Relaxed structures: ZrNBr on TiNBr

In the stack, the two sheets are strained by up to about 3% to share a cell.

The stack (Br50N50Ti24Zr26), relaxed in r2SCAN+rVV10:
150
Lattice="13.2791 0 0 6.6395 11.5714 0 0 0 29.5038" pbc="T T F"
Br 3.32 1.928 6.973
Br 6.639 1.928 6.973
Br 9.959 1.929 6.972
Br 13.279 1.928 6.973
Br 3.32 5.786 6.973
Br 6.64 5.786 6.973
Br 9.959 5.786 6.973
Br 13.279 5.786 6.973
Br 6.64 9.643 6.973
Br 9.959 9.643 6.973
Br 13.279 9.643 6.973
Br 16.599 9.643 6.973
Ti 1.66 1.928 8.959
Ti 4.979 1.929 8.959
Ti 8.299 1.929 8.958
Ti 11.62 1.928 8.958
Ti 4.979 5.786 8.959
Ti 8.3 5.786 8.959
Ti 11.619 5.786 8.959
Ti 14.939 5.786 8.959
Ti 8.299 9.643 8.959
Ti 11.619 9.643 8.959
Ti 14.939 9.643 8.959
Ti 18.259 9.642 8.958
N 1.661 0 9.395
N 4.979 0 9.394
N 8.299 0 9.391
N 11.621 0 9.392
N 4.978 3.857 9.396
N 8.299 3.857 9.394
N 11.62 3.857 9.395
N 14.938 3.857 9.397
N 4.98 7.714 9.396
N 8.3 7.714 9.397
N 11.619 7.714 9.397
N 14.939 7.714 9.396
N 3.32 1.928 10.085
N 6.639 1.928 10.085
N 9.959 1.928 10.084
N 13.279 1.928 10.085
N 3.32 5.786 10.085
N 6.639 5.786 10.084
N 9.959 5.786 10.085
N 13.279 5.786 10.085
N 6.64 9.643 10.085
N 9.959 9.643 10.086
N 13.279 9.643 10.086
N 16.599 9.643 10.084
Ti 0 -0.001 10.52
Ti 3.319 0 10.522
Ti 6.639 0 10.517
Ti 9.959 0 10.515
Ti 3.32 3.857 10.523
Ti 6.64 3.858 10.519
Ti 9.96 3.857 10.519
Ti 13.28 3.857 10.522
Ti 6.639 7.714 10.523
Ti 9.959 7.714 10.524
Ti 13.279 7.714 10.523
Ti 16.599 7.714 10.522
Br 4.985 0.007 12.506
Br 8.305 0.002 12.492
Br 4.976 3.864 12.509
Br 8.291 3.862 12.5
Br 11.61 3.852 12.505
Br 14.935 3.855 12.514
Br 4.983 7.711 12.51
Br 8.299 7.715 12.514
Br 11.621 7.716 12.514
Br 14.946 7.714 12.51
Br 8.301 11.568 12.511
Br 18.26 11.562 12.498
Br 11.544 0.772 15.99
Br 1.843 1.657 15.973
Br 5.421 2.537 15.976
Br 9 3.43 15.989
Br 12.574 4.329 15.984
Br 16.145 5.219 15.968
Br 6.44 6.103 15.964
Br 10.012 6.992 15.973
Br 13.583 7.886 15.98
Br 17.159 8.78 15.972
Br 7.456 9.665 15.967
Br 11.029 10.549 15.981
Br 14.606 11.443 15.998
Zr 5.928 0.466 17.944
Zr 9.504 1.358 17.946
Zr 13.08 2.248 17.943
Zr 3.374 3.137 17.941
Zr 6.949 4.027 17.942
Zr 10.525 4.918 17.942
Zr 14.1 5.807 17.942
Zr 4.395 6.697 17.939
Zr 7.97 7.588 17.937
Zr 11.546 8.477 17.941
Zr 15.122 9.368 17.943
Zr 18.697 10.258 17.942
Zr 8.993 11.149 17.94
N 0.308 0.172 18.367
N 3.882 1.063 18.367
N 7.458 1.954 18.369
N 11.034 2.845 18.37
N 14.61 3.734 18.368
N 4.904 4.624 18.366
N 8.479 5.515 18.367
N 12.054 6.404 18.368
N 15.631 7.294 18.367
N 5.925 8.183 18.365
N 9.498 9.073 18.366
N 13.074 9.963 18.37
N 16.652 10.852 18.369
N 5.93 0.464 20.083
N 9.506 1.354 20.083
N 13.081 2.244 20.083
N 3.377 3.134 20.082
N 6.952 4.025 20.082
N 10.527 4.915 20.082
N 14.102 5.805 20.083
N 4.398 6.695 20.081
N 7.972 7.584 20.081
N 11.548 8.475 20.083
N 15.124 9.365 20.083
N 18.699 10.255 20.083
N 8.995 11.145 20.082
Zr 0.31 0.169 20.509
Zr 3.885 1.059 20.509
Zr 7.46 1.95 20.509
Zr 11.036 2.841 20.509
Zr 14.611 3.731 20.509
Zr 4.907 4.621 20.509
Zr 8.483 5.51 20.508
Zr 12.057 6.402 20.51
Zr 15.633 7.292 20.508
Zr 5.928 8.179 20.508
Zr 9.502 9.07 20.508
Zr 13.078 9.961 20.51
Zr 16.653 10.851 20.509
Br 11.546 0.763 22.473
Br 1.842 1.653 22.473
Br 5.418 2.543 22.473
Br 8.993 3.433 22.472
Br 12.568 4.324 22.473
Br 16.143 5.214 22.473
Br 6.439 6.103 22.473
Br 10.014 6.993 22.473
Br 13.591 7.884 22.473
Br 17.165 8.773 22.473
Br 7.461 9.664 22.473
Br 11.036 10.554 22.473
Br 14.612 11.443 22.473
